Relaxed structures from a DFT study of interstitial S at the Frank partial of interstitial type in Si (Fd-3m)

They can include metastable forms and reference structures, such as a clean host or a free molecule. Learned potentials proposed many of the starting structures, and made any amorphous part.

The defect in the dipole's cell (SSi624), relaxed in r2SCAN:
625
Lattice="20.0514 -20.3168 -0.0005 20.2121 20.3168 -0.0013 0 0 15.3992" pbc="T T T"
Si 25.361 -12.404 0.017
Si 25.371 -10.064 0.047
Si 18.635 -9.778 0.022
Si 14.136 -9.137 0.015
Si 20.877 -9.05 0.034
Si 14.139 -6.753 0.047
Si 30.137 4.346 0.044
Si 25.585 6.785 0.047
Si 18.804 9.019 0.033
Si 25.591 9.18 0.007
Si 21.053 9.768 0.016
Si 14.324 10.059 0.049
Si 14.331 12.404 0.014
Si 27.656 -9.537 0.086
Si 27.643 -7.159 0.092
Si 20.878 -6.712 0.067
Si 29.903 -6.567 0.099
Si 23.145 -6.066 0.075
Si 16.372 -5.891 0.064
Si 29.913 -4.17 0.114
Si 23.137 -3.72 0.101
Si 16.381 -3.514 0.109
Si 25.393 -3.084 0.102
Si 11.798 -2.808 0.121
Si 18.658 -2.741 0.11
Si 25.263 -0.731 0.054
Si 21.059 2.742 0.107
Si 23.346 3.519 0.098
Si 16.463 3.603 0.126
Si 23.351 5.904 0.058
Si 16.505 5.979 0.089
Si 9.784 6.557 0.122
Si 18.785 6.667 0.069
Si 12.048 7.14 0.107
Si 12.041 9.521 0.086
Si 18.712 -0.369 0.17
Si 20.988 0.369 0.152
Si 14.175 2.894 0.157
Si 28.169 3.026 0.203
Si 9.765 4.162 0.172
Si 14.178 0.474 0.27
Si 11.916 -0.292 0.424
Si 29.433 1.035 0.872
Si 8.298 -1.336 1.476
Si 6.01 -1.134 1.605
Si 33.642 1.182 1.614
Si 35.773 -1.919 1.737
Si 33.648 -1.08 1.667
Si 5.953 1.126 1.662
Si 3.843 1.954 1.749
Si 22.08 18.35 1.742
Si 19.737 -19.146 1.764
Si 6.383 -4.761 1.848
Si 8.501 -3.63 1.846
Si 37.802 1.982 1.754
Si 22.125 16.008 1.84
Si 19.932 19.16 1.762
Si 24.125 -16.065 1.876
Si 17.571 -15.992 1.859
Si 19.765 -15.204 1.869
Si 26.449 -13.258 1.941
Si 13.136 -13.109 1.909
Si 19.762 -12.873 1.907
Si 15.309 -12.18 1.914
Si 21.997 -12.148 1.923
Si 15.294 -9.835 1.942
Si 10.817 -9.553 1.91
Si 10.856 -7.178 1.9
Si 33.312 -4.72 1.893
Si 35.606 -4.228 1.866
Si 31.436 1.649 1.93
Si 6.369 4.735 1.9
Si 33.421 4.909 1.912
Si 28.858 7.253 1.923
Si 22.204 9.027 1.943
Si 28.89 9.624 1.914
Si 24.43 9.889 1.928
Si 17.704 12.156 1.915
Si 24.433 12.247 1.891
Si 19.938 12.884 1.897
Si 26.613 13.231 1.875
Si 13.244 13.268 1.936
Si 19.931 15.216 1.857
Si 28.744 -10.448 2.015
Si 22.015 -9.813 1.957
Si 24.294 -9.188 1.975
Si 17.517 -9.002 1.954
Si 30.994 -7.494 2.012
Si 24.313 -6.824 2
Si 17.521 -6.645 1.988
Si 26.599 -6.19 2.016
Si 12.979 -6.021 1.977
Si 19.78 -5.885 1.998
Si 26.638 -3.771 2.032
Si 12.966 -3.587 2.036
Si 19.806 -3.521 2.033
Si 22.094 -2.81 2.035
Si 15.227 -2.733 2.042
Si 24.541 2.729 1.997
Si 19.904 3.524 2.029
Si 26.797 3.642 2.044
Si 31.305 3.919 2.031
Si 19.931 5.889 1.994
Si 26.741 6.072 1.985
Si 13.116 6.206 2.034
Si 22.196 6.662 1.978
Si 15.396 6.826 2.01
Si 8.701 7.491 2.032
Si 15.414 9.19 1.975
Si 17.689 9.819 1.954
Si 10.957 10.442 2.012
Si 28.93 -3.084 2.076
Si 22.171 -0.427 2.057
Si 24.473 0.314 2.061
Si 17.576 0.421 2.103
Si 17.611 2.797 2.051
Si 10.799 3.156 2.131
Si 13.079 3.799 2.072
Si 15.309 -0.339 2.166
Si 10.876 0.72 2.424
Si 29.108 -0.634 2.526
Si 8.825 -0.067 3.338
Si 5.029 -1.924 3.551
Si 31.031 0.12 3.639
Si 7.151 1.595 3.583
Si 34.655 1.953 3.565
Si 20.754 -18.344 3.693
Si 32.635 -1.57 3.683
Si 2.873 -1.159 3.657
Si 36.81 -1.137 3.666
Si 2.84 1.154 3.673
Si 36.806 1.179 3.676
Si 18.902 18.358 3.682
Si 20.84 -16.003 3.788
Si 23.057 -15.266 3.804
Si 16.509 -15.216 3.805
Si 23.088 -12.953 3.844
Si 16.454 -12.893 3.833
Si 18.663 -12.092 3.84
Si 11.961 -10.2 3.843
Si 9.706 -6.527 3.814
Si 5.178 -4.212 3.763
Si 9.724 -4.14 3.795
Si 32.251 -3.851 3.825
Si 7.452 3.879 3.821
Si 34.563 4.246 3.814
Si 32.14 7.761 3.834
Si 27.742 10.273 3.838
Si 21.052 12.11 3.825
Si 27.782 12.633 3.808
Si 23.263 12.921 3.812
Si 16.611 12.965 3.834
Si 23.222 15.243 3.771
Si 16.635 15.281 3.791
Si 18.853 16.014 3.776
Si 25.367 -12.397 3.866
Si 25.381 -10.054 3.897
Si 18.661 -9.752 3.873
Si 27.664 -9.52 3.933
Si 14.125 -9.145 3.87
Si 20.908 -9.008 3.885
Si 27.661 -7.135 3.939
Si 14.135 -6.758 3.901
Si 20.929 -6.657 3.917
Si 29.923 -6.543 3.947
Si 23.209 -5.971 3.927
Si 16.369 -5.892 3.917
Si 21.072 2.743 3.947
Si 23.364 3.51 3.927
Si 29.967 4.286 3.898
Si 23.353 5.9 3.901
Si 16.506 5.979 3.936
Si 29.981 6.647 3.872
Si 18.786 6.667 3.916
Si 25.577 6.803 3.901
Si 18.805 9.019 3.881
Si 25.586 9.194 3.862
Si 12.042 9.523 3.933
Si 21.053 9.768 3.864
Si 14.325 10.058 3.897
Si 14.333 12.403 3.859
Si 29.934 -4.138 3.97
Si 23.256 -3.594 3.955
Si 16.381 -3.514 3.961
Si 25.547 -2.884 3.971
Si 11.797 -2.806 3.97
Si 18.659 -2.739 3.961
Si 25.59 -0.462 4.044
Si 18.733 -0.368 4.008
Si 21.022 0.368 3.985
Si 14.175 2.893 4.004
Si 27.936 2.874 3.992
Si 16.464 3.603 3.973
Si 9.765 4.162 4.021
Si 9.785 6.557 3.971
Si 12.049 7.141 3.955
Si 14.176 0.474 4.117
Si 27.856 0.348 4.239
Si 11.915 -0.292 4.272
Si 8.293 -1.335 5.326
Si 6.005 -1.135 5.455
Si 5.948 1.126 5.513
Si 33.748 1.171 5.515
Si 31.472 1.402 5.531
Si 19.748 -19.148 5.618
Si 35.898 -1.948 5.635
Si 33.812 -1.092 5.6
Si 3.837 1.953 5.601
Si 37.818 1.983 5.611
Si 22.073 18.349 5.588
Si 19.923 19.156 5.609
Si 24.125 -16.065 5.726
Si 17.59 -15.991 5.72
Si 19.78 -15.201 5.725
Si 13.102 -13.183 5.748
Si 6.38 -4.758 5.7
Si 33.333 -4.73 5.742
Si 35.629 -4.244 5.723
Si 8.499 -3.628 5.697
Si 6.369 4.736 5.748
Si 33.341 4.811 5.733
Si 24.429 12.252 5.744
Si 19.939 12.882 5.747
Si 26.609 13.235 5.729
Si 19.931 15.215 5.706
Si 22.126 16.007 5.691
Si 26.45 -13.256 5.789
Si 19.77 -12.87 5.759
Si 15.284 -12.216 5.759
Si 22.003 -12.144 5.772
Si 15.283 -9.86 5.788
Si 22.02 -9.809 5.806
Si 10.811 -9.548 5.765
Si 24.295 -9.183 5.822
Si 17.511 -9.011 5.8
Si 10.854 -7.175 5.751
Si 24.315 -6.819 5.849
Si 17.523 -6.651 5.835
Si 12.976 -6.019 5.828
Si 19.786 -5.88 5.844
Si 31.217 3.704 5.759
Si 19.931 5.889 5.842
Si 26.729 6.07 5.836
Si 22.195 6.659 5.824
Si 28.831 7.274 5.793
Si 22.203 9.025 5.791
Si 15.416 9.19 5.823
Si 28.882 9.64 5.775
Si 17.69 9.819 5.802
Si 24.425 9.895 5.783
Si 17.705 12.156 5.763
Si 13.256 13.261 5.787
Si 28.747 -10.444 5.861
Si 31.004 -7.491 5.857
Si 26.596 -6.2 5.866
Si 26.636 -3.79 5.891
Si 12.964 -3.586 5.886
Si 19.818 -3.517 5.877
Si 28.912 -3.134 5.939
Si 22.108 -2.789 5.881
Si 15.225 -2.732 5.891
Si 22.153 -0.412 5.922
Si 24.428 0.35 5.944
Si 17.581 0.421 5.94
Si 24.496 2.749 5.88
Si 17.613 2.797 5.896
Si 19.907 3.524 5.871
Si 26.749 3.632 5.898
Si 13.081 3.797 5.92
Si 13.118 6.203 5.881
Si 15.398 6.826 5.858
Si 8.702 7.493 5.88
Si 10.96 10.444 5.858
Si 15.311 -0.338 6.009
Si 10.8 3.155 5.979
Si 28.837 -0.685 6.245
Si 10.875 0.719 6.271
Si 8.824 -0.066 7.186
Si 30.858 0.074 7.288
Si 5.022 -1.922 7.403
Si 7.15 1.595 7.431
Si 32.546 -1.578 7.474
Si 2.864 -1.16 7.509
Si 2.837 1.152 7.527
Si 36.84 1.174 7.542
Si 34.699 1.959 7.459
Si 20.752 -18.346 7.553
Si 20.847 -16.004 7.643
Si 16.49 -15.218 7.644
Si 5.176 -4.21 7.615
Si 9.722 -4.139 7.645
Si 36.872 -1.139 7.56
Si 34.536 4.247 7.648
Si 23.222 15.243 7.624
Si 18.86 16.009 7.632
Si 18.948 18.351 7.56
Si 23.061 -15.267 7.656
Si 23.088 -12.954 7.693
Si 16.447 -12.897 7.678
Si 25.366 -12.398 7.714
Si 18.658 -12.095 7.686
Si 11.96 -10.217 7.685
Si 25.379 -10.056 7.744
Si 18.656 -9.756 7.721
Si 14.121 -9.156 7.714
Si 20.904 -9.011 7.733
Si 14.134 -6.765 7.746
Si 9.703 -6.526 7.665
Si 32.254 -3.87 7.663
Si 7.452 3.878 7.669
Si 29.979 4.196 7.692
Si 29.994 6.586 7.686
Si 32.133 7.737 7.671
Si 18.805 9.018 7.731
Si 25.582 9.19 7.714
Si 21.054 9.764 7.715
Si 14.328 10.053 7.747
Si 27.733 10.278 7.696
Si 21.051 12.107 7.676
Si 14.34 12.397 7.712
Si 27.778 12.637 7.664
Si 23.262 12.921 7.666
Si 16.618 12.956 7.689
Si 16.643 15.27 7.651
Si 27.663 -9.528 7.781
Si 27.658 -7.146 7.786
Si 20.924 -6.661 7.765
Si 29.921 -6.563 7.794
Si 23.202 -5.976 7.775
Si 16.368 -5.896 7.762
Si 29.94 -4.164 7.823
Si 23.243 -3.601 7.804
Si 16.379 -3.517 7.806
Si 25.528 -2.892 7.819
Si 11.795 -2.806 7.819
Si 18.657 -2.74 7.803
Si 20.986 0.374 7.835
Si 21.05 2.747 7.806
Si 27.912 2.837 7.829
Si 23.329 3.528 7.798
Si 16.468 3.603 7.823
Si 23.339 5.91 7.76
Si 16.507 5.978 7.786
Si 9.785 6.554 7.818
Si 18.788 6.665 7.767
Si 25.568 6.797 7.755
Si 12.05 7.134 7.801
Si 12.046 9.513 7.776
Si 25.523 -0.468 7.912
Si 18.711 -0.367 7.857
Si 14.178 2.895 7.854
Si 9.765 4.16 7.869
Si 14.176 0.475 7.961
Si 11.915 -0.292 8.119
Si 27.781 0.307 8.078
Si 8.294 -1.334 9.175
Si 31.384 1.365 9.225
Si 6.006 -1.134 9.304
Si 33.673 1.155 9.336
Si 33.726 -1.108 9.412
Si 5.952 1.127 9.363
Si 19.747 -19.149 9.483
Si 8.499 -3.626 9.547
Si 35.835 -1.944 9.467
Si 3.841 1.952 9.45
Si 37.815 1.981 9.484
Si 22.128 16.008 9.545
Si 22.086 18.349 9.455
Si 19.94 19.157 9.486
Si 24.127 -16.068 9.577
Si 17.577 -15.993 9.562
Si 19.769 -15.205 9.569
Si 26.449 -13.262 9.637
Si 13.091 -13.195 9.591
Si 19.763 -12.875 9.606
Si 15.274 -12.225 9.604
Si 21.996 -12.151 9.62
Si 15.276 -9.869 9.635
Si 10.811 -9.562 9.607
Si 17.503 -9.019 9.648
Si 10.854 -7.185 9.596
Si 6.379 -4.755 9.552
Si 33.326 -4.735 9.593
Si 35.621 -4.247 9.572
Si 31.206 3.666 9.585
Si 6.37 4.731 9.598
Si 33.324 4.796 9.575
Si 28.846 7.227 9.619
Si 22.202 9.026 9.648
Si 28.888 9.606 9.61
Si 24.427 9.889 9.638
Si 17.707 12.152 9.618
Si 24.43 12.248 9.597
Si 19.941 12.88 9.6
Si 26.607 13.239 9.581
Si 13.252 13.254 9.635
Si 19.935 15.212 9.561
Si 28.745 -10.457 9.707
Si 22.012 -9.817 9.654
Si 24.287 -9.196 9.67
Si 31.006 -7.526 9.693
Si 24.303 -6.834 9.695
Si 17.514 -6.659 9.682
Si 26.583 -6.223 9.711
Si 12.975 -6.025 9.674
Si 19.774 -5.89 9.691
Si 26.614 -3.816 9.73
Si 12.963 -3.59 9.732
Si 19.8 -3.527 9.724
Si 22.084 -2.801 9.727
Si 15.223 -2.735 9.737
Si 24.478 2.739 9.731
Si 19.904 3.526 9.735
Si 26.738 3.608 9.742
Si 19.929 5.891 9.698
Si 26.73 6.05 9.681
Si 13.117 6.204 9.733
Si 22.194 6.662 9.687
Si 15.398 6.823 9.709
Si 8.701 7.484 9.728
Si 15.416 9.187 9.675
Si 17.691 9.816 9.655
Si 10.962 10.42 9.701
Si 28.893 -3.174 9.772
Si 22.096 -0.423 9.767
Si 24.351 0.338 9.787
Si 17.562 0.421 9.789
Si 17.61 2.798 9.753
Si 10.8 3.155 9.829
Si 13.08 3.798 9.77
Si 15.299 -0.34 9.858
Si 28.812 -0.728 10.043
Si 10.879 0.719 10.121
Si 8.827 -0.067 11.036
Si 30.824 0.092 11.054
Si 5.036 -1.921 11.257
Si 32.497 -1.58 11.317
Si 7.155 1.596 11.282
Si 34.612 1.938 11.303
Si 20.762 -18.346 11.405
Si 2.882 -1.158 11.366
Si 36.811 -1.143 11.403
Si 2.847 1.154 11.38
Si 36.775 1.171 11.387
Si 18.904 18.355 11.408
Si 20.838 -16.006 11.49
Si 23.054 -15.272 11.504
Si 16.48 -15.227 11.488
Si 23.081 -12.962 11.541
Si 16.438 -12.905 11.523
Si 18.649 -12.105 11.533
Si 11.958 -10.22 11.531
Si 9.706 -6.529 11.51
Si 5.177 -4.209 11.468
Si 9.725 -4.141 11.493
Si 32.23 -3.879 11.51
Si 7.453 3.879 11.521
Si 29.99 4.171 11.537
Si 34.526 4.234 11.486
Si 30.003 6.568 11.529
Si 32.133 7.735 11.516
Si 27.743 10.263 11.533
Si 21.052 12.109 11.53
Si 27.783 12.626 11.506
Si 23.262 12.922 11.516
Si 16.613 12.959 11.54
Si 23.223 15.243 11.475
Si 16.639 15.274 11.5
Si 18.855 16.011 11.481
Si 25.36 -12.412 11.562
Si 25.368 -10.074 11.591
Si 18.646 -9.766 11.568
Si 27.653 -9.553 11.627
Si 14.119 -9.159 11.562
Si 20.893 -9.026 11.581
Si 27.642 -7.181 11.628
Si 14.13 -6.768 11.595
Si 20.907 -6.677 11.611
Si 29.915 -6.626 11.623
Si 23.183 -6.002 11.621
Si 16.363 -5.901 11.611
Si 29.923 -4.255 11.626
Si 23.211 -3.628 11.646
Si 23.351 5.901 11.617
Si 16.504 5.979 11.639
Si 18.784 6.666 11.62
Si 25.588 6.777 11.614
Si 18.803 9.018 11.585
Si 25.591 9.176 11.566
Si 12.043 9.517 11.633
Si 21.052 9.767 11.568
Si 14.326 10.052 11.597
Si 14.335 12.395 11.562
Si 16.371 -3.521 11.655
Si 25.493 -2.938 11.658
Si 11.798 -2.807 11.669
Si 18.645 -2.746 11.652
Si 25.439 -0.512 11.718
Si 18.684 -0.372 11.705
Si 20.946 0.368 11.68
Si 21.06 2.742 11.667
Si 27.916 2.807 11.665
Si 14.174 2.894 11.705
Si 23.357 3.517 11.67
Si 16.462 3.603 11.675
Si 9.766 4.161 11.72
Si 9.785 6.556 11.67
Si 12.049 7.137 11.655
Si 27.67 0.26 11.812
Si 14.178 0.474 11.816
Si 11.916 -0.292 11.971
Si 8.303 -1.335 13.026
Si 31.291 1.345 13.059
Si 6.016 -1.133 13.157
Si 5.958 1.127 13.215
Si 33.592 1.151 13.196
Si 19.736 -19.148 13.32
Si 35.785 -1.933 13.326
Si 33.659 -1.109 13.273
Si 3.848 1.954 13.303
Si 37.799 1.979 13.312
Si 22.079 18.35 13.295
Si 19.93 19.158 13.319
Si 24.125 -16.064 13.426
Si 17.565 -15.997 13.409
Si 19.759 -15.212 13.418
Si 13.093 -13.192 13.435
Si 10.854 -7.181 13.444
Si 6.384 -4.761 13.399
Si 33.322 -4.737 13.433
Si 35.613 -4.241 13.418
Si 8.503 -3.629 13.396
Si 6.369 4.734 13.449
Si 33.326 4.796 13.413
Si 24.433 12.247 13.443
Si 19.938 12.883 13.45
Si 26.613 13.231 13.426
Si 19.931 15.215 13.411
Si 22.125 16.008 13.393
Si 26.448 -13.259 13.489
Si 19.752 -12.885 13.455
Si 15.275 -12.226 13.451
Si 21.985 -12.168 13.469
Si 15.275 -9.869 13.483
Si 21.993 -9.84 13.503
Si 10.815 -9.556 13.454
Si 24.266 -9.232 13.517
Si 17.501 -9.024 13.497
Si 24.264 -6.884 13.541
Si 17.508 -6.663 13.531
Si 12.977 -6.022 13.523
Si 19.767 -5.9 13.541
Si 28.821 -3.36 13.543
Si 31.209 3.664 13.453
Si 19.929 5.889 13.547
Si 26.76 6.023 13.542
Si 22.194 6.663 13.533
Si 28.865 7.229 13.466
Si 22.203 9.027 13.495
Si 15.413 9.19 13.527
Si 28.893 9.607 13.455
Si 17.688 9.819 13.506
Si 24.429 9.889 13.481
Si 17.703 12.156 13.469
Si 13.245 13.254 13.482
Si 28.742 -10.452 13.563
Si 30.995 -7.506 13.562
Si 26.539 -6.297 13.555
Si 26.537 -3.924 13.566
Si 12.965 -3.588 13.584
Si 19.787 -3.536 13.571
Si 22.067 -2.824 13.575
Si 15.225 -2.734 13.591
Si 28.602 -0.993 13.617
Si 22.051 -0.44 13.602
Si 24.288 0.321 13.592
Si 24.531 2.721 13.606
Si 17.607 2.797 13.602
Si 19.899 3.525 13.583
Si 26.839 3.564 13.634
Si 13.079 3.799 13.622
Si 13.116 6.205 13.585
Si 15.396 6.826 13.561
Si 8.7 7.488 13.58
Si 10.957 10.434 13.562
Si 15.305 -0.339 13.715
Si 17.571 0.42 13.652
Si 10.8 3.156 13.68
Si 10.88 0.72 13.973
Si 30.534 -0.16 14.635
Si 8.83 -0.067 14.888
Si 5.032 -1.923 15.102
Si 7.158 1.596 15.133
Si 34.619 1.96 15.112
Si 20.755 -18.345 15.245
Si 32.392 -1.577 15.163
Si 2.876 -1.158 15.208
Si 36.821 -1.135 15.233
Si 2.842 1.154 15.224
Si 36.776 1.179 15.221
Si 18.909 18.358 15.246
Si 20.838 -16.004 15.338
Si 16.473 -15.226 15.34
Si 5.178 -4.212 15.314
Si 9.726 -4.143 15.344
Si 32.229 -3.884 15.347
Si 34.513 4.251 15.34
Si 23.224 15.243 15.322
Si 16.631 15.281 15.349
Si 18.849 16.014 15.329
Si 23.054 -15.269 15.354
Si 23.082 -12.957 15.393
Si 16.433 -12.905 15.376
Si 18.643 -12.113 15.385
Si 11.977 -10.18 15.382
Si 9.708 -6.531 15.361
S 27.395 -0.481 15.374
Si 7.452 3.88 15.371
Si 30.062 6.682 15.392
Si 32.183 7.792 15.373
Si 27.746 10.261 15.381
Si 21.052 12.11 15.377
Si 27.785 12.624 15.355
Si 23.263 12.921 15.362
Si 16.61 12.965 15.389
